Relaxed surfaces of La2CuO4 (Cmce)

Miller indices refer to the conventional cell with roughly a = 5.3 Å, b = 13.1 Å, c = 5.4 Å. A slab's termination, or an adsorbate's site, needn't be the most stable one. Unless it was free, the lattice is the bulk crystal's, which may come from another functional.

A (110) slab (12 Cu, 24 La and 48 O atoms), relaxed in r2SCAN:
84
Lattice="7.0982 0 0 0 10.8952 0 0 0 30.4219" pbc="T T F"
O 2.539 0.65 8.31
Cu 0.915 10.706 8.271
La 1.57 7.803 8.744
La 1.674 2.848 8.764
O 6.751 9.515 8.947
O 2.338 5.623 9.022
O 6.795 1.295 9.1
O 6.746 4.037 9.141
O 6.608 6.725 9.098
La 4.487 10.836 9.467
La 4.621 5.284 9.592
O 3.533 8.682 9.623
O 3.713 3.041 9.722
Cu 6.1 2.666 10.203
Cu 6.053 8.147 10.159
La 0.727 5.413 11.031
La 0.637 0.063 11.142
O 1.237 2.53 11.281
O 1.213 7.855 11.251
O 5.48 1.324 11.375
O 5.437 6.811 11.409
O 5.699 4.046 11.538
O 5.69 9.507 11.46
O 2.831 10.736 11.938
La 3.391 8.253 12.031
La 3.419 2.759 12.097
O 2.845 5.205 12.085
Cu 5.046 5.444 12.72
Cu 5.046 10.878 12.694
La 6.791 8.078 13.416
La 6.801 2.697 13.469
O 0.25 0.251 13.605
O 0.209 5.67 13.686
O 4.548 1.359 13.954
O 4.536 6.824 13.961
O 4.707 9.516 14.009
O 4.731 4.079 14.059
O 1.817 8.437 14.307
O 1.826 2.982 14.371
La 2.415 5.399 14.533
La 2.418 10.829 14.533
Cu 4.115 2.724 15.211
Cu 4.115 8.171 15.211
La 5.815 0.048 15.889
La 5.812 5.514 15.889
O 6.404 2.466 16.051
O 6.413 7.906 16.115
O 3.499 1.368 16.363
O 3.523 6.827 16.413
O 3.682 4.089 16.468
O 3.694 9.519 16.461
O 0.923 10.673 16.736
O 0.881 5.197 16.816
La 1.429 2.751 16.953
La 1.438 8.265 17.006
Cu 3.184 0.004 17.701
Cu 3.184 5.464 17.728
O 5.385 0.242 18.337
La 4.811 2.689 18.324
La 4.839 8.09 18.391
O 5.399 5.607 18.483
O 2.531 1.402 18.883
O 2.75 4.124 19.047
O 2.54 6.836 18.962
O 2.792 9.532 19.013
O 6.993 2.918 19.14
O 7.017 8.488 19.171
La 0.495 5.385 19.28
La 0.405 0.035 19.391
Cu 2.13 2.781 20.219
Cu 2.177 8.196 20.263
O 4.516 2.407 20.7
La 3.609 0.164 20.83
O 4.697 7.661 20.799
La 3.743 5.507 20.955
O 1.484 1.41 21.281
O 1.435 4.152 21.322
O 1.622 9.618 21.323
O 5.892 10.719 21.4
O 1.479 6.828 21.475
La 6.556 2.6 21.658
La 6.66 8.54 21.678
O 5.691 4.798 22.112
Cu 0.217 5.636 22.151

A (110) slab (6 Cu, 12 La and 24 O atoms), relaxed in r2SCAN with the first 14 atoms held:
42
Lattice="5.4476 0 0 0 7.0982 0 0 0 29.7373" pbc="T T F"
La 5.387 0.702 12.747
O 2.999 1.273 12.978
O 4.086 5.498 13.251
O 1.362 5.715 13.338
O 0.275 2.842 13.611
La 2.663 3.413 13.842
Cu 0 5.109 14.526
La 2.785 6.805 15.211
O 5.172 0.278 15.441
O 4.086 4.503 15.714
O 1.362 4.721 15.802
O 2.448 1.848 16.075
La 0.061 2.419 16.305
Cu 2.724 4.115 16.99
La 5.341 2.564 8.079
O 4.092 0.486 8.431
O 3.158 3.29 8.366
O 1.309 0.646 8.468
La 2.652 5.487 8.921
O 0.437 4.605 8.985
Cu 5.441 7.045 9.544
La 2.749 1.735 10.238
O 5.239 2.197 10.584
O 4.107 6.459 10.737
O 1.34 6.693 10.836
O 2.527 3.886 11.325
La 0.067 4.374 11.376
Cu 2.724 6.066 12.032
La 5.381 5.788 17.645
O 2.929 6.408 17.79
O 4.095 3.492 18.241
O 1.383 3.717 18.314
O 0.254 0.879 18.49
La 2.701 1.458 18.563
Cu 0.062 3.154 19.603
O 5.057 5.547 20.049
La 2.857 4.628 20.218
O 1.524 2.472 20.636
La 0.158 0.455 20.941
O 4.161 2.575 20.869
O 2.314 6.688 21.321
Cu 2.958 1.315 21.522

A (131) slab (16 Cu, 32 La and 64 O atoms), relaxed in r2SCAN:
112
Lattice="7.6099 0 0 3.5205 17.4218 0 0 0 27.1748" pbc="T T F"
O 3.625 6.5 8.056
O 9.215 15.669 8.188
O 7.436 3.247 8.38
O 7.423 8.947 8.403
O 1.886 0.179 8.465
O 3.606 9.208 8.574
La 1.796 7.683 8.961
La 5.439 7.659 8.984
Cu 3.619 5.045 9.146
Cu 5.444 13.639 9.112
Cu 9.22 13.852 9.082
La 3.588 16.221 9.108
La 7.216 16.262 9.11
O 3.574 13.681 9.204
Cu 7.445 5.028 9.266
O 1.741 5.143 9.334
O 5.517 5.057 9.348
O 7.286 13.829 9.275
La 1.582 2.292 9.454
La 5.703 2.493 9.661
La 7.366 10.801 9.689
La 3.559 11.092 9.668
O 7.237 0.734 10.359
O 3.611 3.586 10.392
O 9.2 12.314 10.396
O 7.384 6.598 10.636
O 5.517 12.253 10.589
O 4.064 0.502 10.658
O 5.598 9.241 10.768
O 9.242 9.302 10.781
O 5.305 15.467 10.931
O 7.476 3.783 10.958
O 3.709 6.671 11.15
O 9.351 15.265 11.181
La 1.778 5.134 11.866
La 5.519 5.202 11.876
La 7.372 13.822 11.879
La 3.539 13.877 11.93
O 1.789 2.322 12.02
Cu 3.694 2.47 12.054
Cu 5.484 11.167 12.15
Cu 9.286 11.24 12.121
O 3.589 11.264 12.134
Cu 7.523 2.488 12.23
O 5.612 2.64 12.219
O 7.38 11.172 12.155
La 7.414 8.465 12.391
La 3.586 8.577 12.4
La 9.167 17.272 12.355
La 5.449 17.233 12.499
O 1.541 7.015 13.239
O 7.221 15.64 13.393
O 7.536 1.117 13.471
O 3.779 1.238 13.549
O 5.767 6.841 13.531
O 3.509 4.362 13.644
O 5.496 9.965 13.626
O 9.138 13.098 13.56
O 3.658 15.526 13.615
O 9.349 10.085 13.704
O 5.575 12.984 13.782
O 7.734 4.188 13.936
La 7.347 11.391 14.676
La 5.69 2.626 14.775
La 1.862 2.738 14.784
La 3.629 11.352 14.82
Cu 9.362 8.714 14.945
O 1.896 0.03 15.02
Cu 3.791 0.036 15.025
O 3.663 8.563 14.956
O 9.207 17.36 15.04
Cu 5.582 8.733 15.121
Cu 11.119 17.384 15.054
O 7.487 8.881 15.154
La 9.257 14.747 15.245
La 3.756 6 15.299
La 7.497 6.068 15.309
La 5.423 14.802 15.296
O 5.566 4.531 16.024
O 3.445 13.359 15.994
O 1.799 7.419 16.217
O 7.491 13.157 16.244
O 7.643 1.9 16.394
O 3.677 1.961 16.407
O 1.891 4.605 16.539
O 5.212 10.7 16.517
O 7.279 16.371 16.586
O 5.664 7.616 16.783
O 9.648 10.469 16.816
O 3.596 16.31 16.778
La 5.716 0.11 17.506
La 1.909 0.402 17.485
La 3.572 8.71 17.513
La 7.693 8.91 17.721
O 3.758 6.145 17.826
O 7.534 6.059 17.841
Cu 1.83 6.174 17.908
O 5.51 14.795 17.9
Cu 5.656 6.157 18.029
O 9.222 14.943 17.971
La 5.58 12.362 18.064
La 9.208 12.403 18.067
Cu 3.576 14.772 18.093
Cu 7.351 14.985 18.062
La 3.836 3.543 18.191
La 7.48 3.52 18.214
O 5.669 1.995 18.601
O 7.389 11.023 18.71
O 1.853 2.256 18.772
O 1.839 7.955 18.795
O 3.58 12.955 18.987
O 5.65 4.702 19.118
